Relaxed structures: Fm-3m Cs2TeCl6(100) on P21/m HfS3(001)

2 cells of Cs2TeCl6(100) on 6 of HfS3(001), with [010] along [100]; the film is strained by +3.8% and −1.8% in the plane and −0.3% along its normal. The learned potential PET-MAD placed the film on the substrate, for up to three pairs of terminations. DFT then relaxed up to 6 Å on each side of the interface, with the rest of the substrate held and the rest of the film rigid, and the same atoms of each slab alone.

The interface (48 Cl, 16 Cs, 36 Hf, 108 S and 8 Te atoms), relaxed in r2SCAN+rVV10:
216
Lattice="0 10.1914 0 -10.7726 0 0 0 0 61.44" pbc="T T F"
S -9.873 4.937 6.942
S -6.282 4.937 6.942
S -2.692 4.937 6.942
S -9.873 10.032 6.942
S -6.282 10.032 6.942
S -2.692 10.032 6.942
S -9.88 1.917 6.952
S -6.289 1.917 6.952
S -2.698 1.917 6.952
S -9.88 7.012 6.952
S -6.289 7.012 6.952
S -2.698 7.012 6.952
Hf -8.081 0.877 8.501
Hf -4.49 0.877 8.501
Hf -0.899 0.877 8.501
Hf -8.081 5.973 8.501
Hf -4.49 5.973 8.501
Hf -0.899 5.973 8.501
S -8.081 3.425 9.402
S -4.49 3.425 9.402
S -0.899 3.425 9.402
S -8.081 8.521 9.402
S -4.49 8.521 9.402
S -0.899 8.521 9.402
S -9.876 0.874 10.349
S -6.285 0.874 10.349
S -2.694 0.874 10.349
S -9.876 5.97 10.349
S -6.285 5.97 10.349
S -2.694 5.97 10.349
Hf -9.875 3.423 11.247
Hf -6.284 3.423 11.247
Hf -2.693 3.423 11.247
Hf -9.875 8.519 11.247
Hf -6.284 8.519 11.247
Hf -2.693 8.519 11.247
S -8.079 2.38 12.792
S -4.489 2.38 12.792
S -0.898 2.38 12.792
S -8.079 4.452 12.807
S -4.489 4.452 12.807
S -0.898 4.452 12.807
S -8.079 7.475 12.792
S -4.489 7.475 12.792
S -0.898 7.475 12.792
S -8.079 9.548 12.807
S -4.489 9.548 12.807
S -0.898 9.548 12.807
S -9.875 1.025 15.85
S -6.284 1.025 15.85
S -2.693 1.025 15.85
S -9.875 6.12 15.85
S -6.284 6.12 15.85
S -2.693 6.12 15.85
S -9.875 3.098 15.865
S -6.284 3.098 15.865
S -2.693 3.098 15.865
S -9.875 8.193 15.865
S -6.284 8.193 15.865
S -2.693 8.193 15.865
Hf -8.079 2.054 17.41
Hf -4.489 2.054 17.41
Hf -0.898 2.054 17.41
Hf -8.079 7.149 17.41
Hf -4.489 7.149 17.41
Hf -0.898 7.149 17.41
S -8.079 4.603 18.312
S -4.489 4.603 18.312
S -0.898 4.603 18.312
S -8.079 9.698 18.312
S -4.489 9.698 18.312
S -0.898 9.698 18.312
S -9.875 2.053 19.264
S -6.284 2.053 19.264
S -2.693 2.053 19.264
S -9.875 7.149 19.264
S -6.284 7.149 19.264
S -2.693 7.149 19.264
Hf -9.875 4.602 20.165
Hf -6.284 4.602 20.165
Hf -2.693 4.602 20.165
Hf -9.875 9.698 20.165
Hf -6.284 9.698 20.165
Hf -2.693 9.698 20.165
S -8.079 0.535 21.726
S -4.489 0.535 21.726
S -0.898 0.535 21.726
S -8.079 3.558 21.71
S -4.489 3.558 21.71
S -0.898 3.558 21.71
S -8.079 5.631 21.726
S -4.489 5.631 21.726
S -0.898 5.631 21.726
S -8.079 8.654 21.71
S -4.489 8.654 21.71
S -0.898 8.654 21.71
S -9.875 2.203 24.768
S -6.284 2.203 24.768
S -2.693 2.203 24.768
S -9.875 4.276 24.784
S -6.284 4.276 24.784
S -2.693 4.276 24.784
S -9.875 7.299 24.768
S -6.284 7.299 24.768
S -2.693 7.299 24.768
S -9.875 9.372 24.784
S -6.284 9.372 24.784
S -2.693 9.372 24.784
Hf -8.079 3.232 26.329
Hf -4.489 3.232 26.329
Hf -0.898 3.232 26.329
Hf -8.079 8.328 26.329
Hf -4.489 8.328 26.329
Hf -0.898 8.328 26.329
S -8.076 0.686 27.228
S -4.48 0.686 27.236
S -0.895 0.685 27.238
S -8.088 5.78 27.236
S -4.491 5.78 27.227
S -0.899 5.783 27.239
S -9.876 3.234 28.186
S -6.284 3.233 28.182
S -2.692 3.232 28.186
S -9.874 8.328 28.186
S -6.284 8.329 28.182
S -2.694 8.329 28.185
Hf -9.863 0.689 29.089
Hf -6.28 0.683 29.085
Hf -2.687 0.689 29.095
Hf -9.881 5.779 29.096
Hf -6.288 5.783 29.084
Hf -2.704 5.779 29.089
S -8.063 1.731 30.625
S -4.503 4.742 30.632
S -4.5 6.82 30.625
S -0.909 6.822 30.648
S -8.069 9.845 30.636
S -0.886 9.834 30.641
S -4.487 1.729 30.657
S -0.887 1.722 30.657
S -8.082 4.741 30.659
S -0.908 4.742 30.654
S -8.085 6.825 30.651
S -4.481 9.837 30.655
Cl -9.159 0.782 33.692
Cl -3.481 5.83 33.702
Cs -6.308 3.303 33.964
Cs -0.934 8.399 34.101
Cl -6.473 0.746 36.258
Te -9.039 0.783 36.274
Cl -8.957 3.329 36.289
Cl -3.686 3.3 36.309
Te -3.608 5.845 36.282
Cl -6.174 5.878 36.255
Cl -9.08 8.418 36.334
Cl -3.569 8.402 36.329
Cl -0.819 0.805 36.373
Cl -1.055 5.825 36.387
Cl -8.995 0.79 38.805
Cl -3.658 5.848 38.812
Cs -6.323 8.412 38.819
Cl -3.638 0.771 38.911
Cs -6.33 3.318 38.878
Cs -0.936 3.315 38.874
Cl -9.013 5.864 38.911
Cs -0.94 8.416 38.916
Cl -1.063 0.734 41.458
Cl -6.198 0.809 41.457
Te -3.632 0.771 41.457
Cl -9.063 3.322 41.459
Cl -3.59 3.313 41.457
Cl -6.449 5.83 41.458
Te -9.019 5.866 41.457
Cl -0.812 5.904 41.457
Cl -8.976 8.409 41.457
Cl -3.677 8.418 41.459
Cl -3.631 0.771 44.006
Cs -6.327 3.319 44.048
Cs -0.94 3.322 44.042
Cl -9.018 5.867 44.006
Cs -6.327 8.417 44.042
Cs -0.941 8.414 44.048
Cl -9.018 0.769 44.086
Cl -3.632 5.865 44.086
Cl -6.449 0.734 46.635
Te -9.019 0.771 46.634
Cl -0.812 0.809 46.634
Cl -8.976 3.313 46.634
Cl -3.677 3.322 46.636
Cl -1.063 5.83 46.635
Cl -6.198 5.904 46.634
Te -3.632 5.866 46.634
Cl -9.063 8.418 46.636
Cl -3.59 8.409 46.634
Cl -9.023 0.77 49.196
Cs -0.942 3.318 49.2
Cl -3.637 5.866 49.196
Cs -6.328 8.414 49.2
Cl -3.631 0.768 49.33
Cs -6.324 3.321 49.261
Cl -9.018 5.864 49.33
Cs -0.937 8.416 49.261
Cl -1.074 0.738 51.816
Cl -6.197 0.799 51.816
Cl -9.094 3.308 51.827
Cl -3.562 3.319 51.821
Cl -6.46 5.833 51.816
Cl -0.811 5.895 51.816
Cl -8.949 8.415 51.821
Cl -3.708 8.404 51.827
Te -3.634 0.769 51.875
Te -9.02 5.865 51.875
Cs -0.942 3.316 54.097
Cs -6.328 8.412 54.097
Cl -3.639 0.773 54.462
Cl -9.026 5.869 54.462

The strained slab of Fm-3m Cs2TeCl6(100) alone (48 Cl, 16 Cs and 8 Te atoms), relaxed in r2SCAN+rVV10:
72
Lattice="0 10.1914 0 -10.7726 0 0 0 0 34.56" pbc="T T F"
Cl -9.021 0.782 6.871
Cl -3.628 5.883 6.872
Cs -6.321 3.33 7.259
Cs -0.937 8.424 7.261
Te -9.018 0.783 9.465
Cl -6.458 0.752 9.524
Cl -0.804 0.812 9.529
Cl -8.95 3.333 9.52
Cl -3.698 3.327 9.522
Cl -1.071 5.849 9.533
Cl -6.191 5.908 9.525
Te -3.631 5.879 9.467
Cl -9.085 8.422 9.524
Cl -3.564 8.429 9.526
Cl -9.015 0.784 12.001
Cl -3.634 5.877 12.002
Cl -3.632 0.783 12.148
Cs -6.326 3.332 12.129
Cs -0.937 3.331 12.073
Cl -9.018 5.878 12.148
Cs -6.324 8.428 12.068
Cs -0.937 8.428 12.131
Cl -1.062 0.747 14.699
Cl -6.196 0.822 14.698
Te -3.631 0.784 14.698
Cl -9.062 3.335 14.7
Cl -3.588 3.326 14.698
Cl -6.448 5.843 14.699
Te -9.017 5.879 14.698
Cl -0.81 5.917 14.698
Cl -8.975 8.422 14.698
Cl -3.676 8.431 14.7
Cl -3.63 0.784 17.247
Cl -9.016 5.88 17.247
Cl -9.016 0.782 17.327
Cs -6.326 3.332 17.289
Cs -0.939 3.335 17.283
Cl -3.63 5.878 17.327
Cs -6.325 8.43 17.283
Cs -0.94 8.427 17.289
Cl -6.448 0.747 19.876
Te -9.017 0.784 19.875
Cl -0.81 0.822 19.875
Cl -8.975 3.326 19.875
Cl -3.676 3.335 19.877
Cl -1.062 5.843 19.876
Cl -6.196 5.917 19.875
Te -3.631 5.879 19.875
Cl -9.062 8.431 19.877
Cl -3.588 8.422 19.875
Cl -9.022 0.783 22.437
Cs -0.94 3.331 22.442
Cl -3.635 5.879 22.437
Cs -6.326 8.427 22.442
Cs -6.322 3.333 22.502
Cs -0.936 8.429 22.502
Cl -3.63 0.781 22.571
Cl -9.016 5.877 22.571
Cl -6.196 0.812 25.057
Te -3.632 0.782 25.116
Cl -1.073 0.751 25.057
Cl -9.092 3.321 25.068
Cl -3.561 3.332 25.062
Cl -6.459 5.846 25.057
Te -9.018 5.878 25.116
Cl -0.809 5.908 25.057
Cl -8.947 8.428 25.062
Cl -3.706 8.417 25.068
Cs -0.94 3.329 27.338
Cs -6.326 8.425 27.338
Cl -3.638 0.786 27.703
Cl -9.024 5.882 27.703
